Relaxed crystal structures

MgMoO4 (F-43m), relaxed in HSE06:
{"group": "F-43m", "cell": {"a": 8.516}, "sites": [["Mg", "4a", 0, 0, 0], ["Mo", "4c", 0.25, 0.25, 0.25], ["O", "16e", 0.1315, 0.1315, 0.1315]]}

MgMo2O7 (C2), relaxed in HSE06:
{"group": "C2", "cell": {"a": 8.413, "b": 8.488, "c": 8.482, "beta": 118.19}, "sites": [["Mg", "2a", 0, 0, 0], ["Mo", "4c", 0.823, 0.1981, 0.2668], ["O", "4c", 0.9227, 0.1258, 0.142], ["O", "4c", 0.1939, 0.8645, 0.164], ["O", "4c", 0.6874, 0.0583, 0.2772], ["O", "2b", 0, 0.2443, 0.5]]}

MgWO4 (F-43m), relaxed in HSE06:
{"group": "F-43m", "cell": {"a": 8.548}, "sites": [["Mg", "4a", 0, 0, 0], ["W", "4c", 0.25, 0.25, 0.25], ["O", "16e", 0.1308, 0.1308, 0.1308]]}

MgMoO4 (Amm2), relaxed in HSE06:
{"group": "Amm2", "cell": {"a": 6.082, "b": 6.022, "c": 18.064}, "sites": [["Mg", "2a", 0, 0, 0], ["Mo", "2a", 0, 0, 0.1522], ["Mg", "2b", 0.5, 0, 0.2672], ["Mo", "2b", 0.5, 0, 0.8862], ["O", "4d", 0, 0.2158, 0.0874], ["O", "4c", 0.2378, 0, 0.2075], ["O", "4e", 0.5, 0.2634, 0.3307], ["O", "4c", 0.2636, 0, 0.9418]]}

MgWO4 (P63mc), relaxed in HSE06:
{"group": "P6_3mc", "cell": {"a": 6.045, "c": 9.866}, "sites": [["Mg", "2b", "1/3", "2/3", 0], ["W", "2b", "1/3", "2/3", 0.3751], ["O", "2b", "1/3", "2/3", 0.1963], ["O", "6c", 0.5078, 0.4922, 0.9346]]}
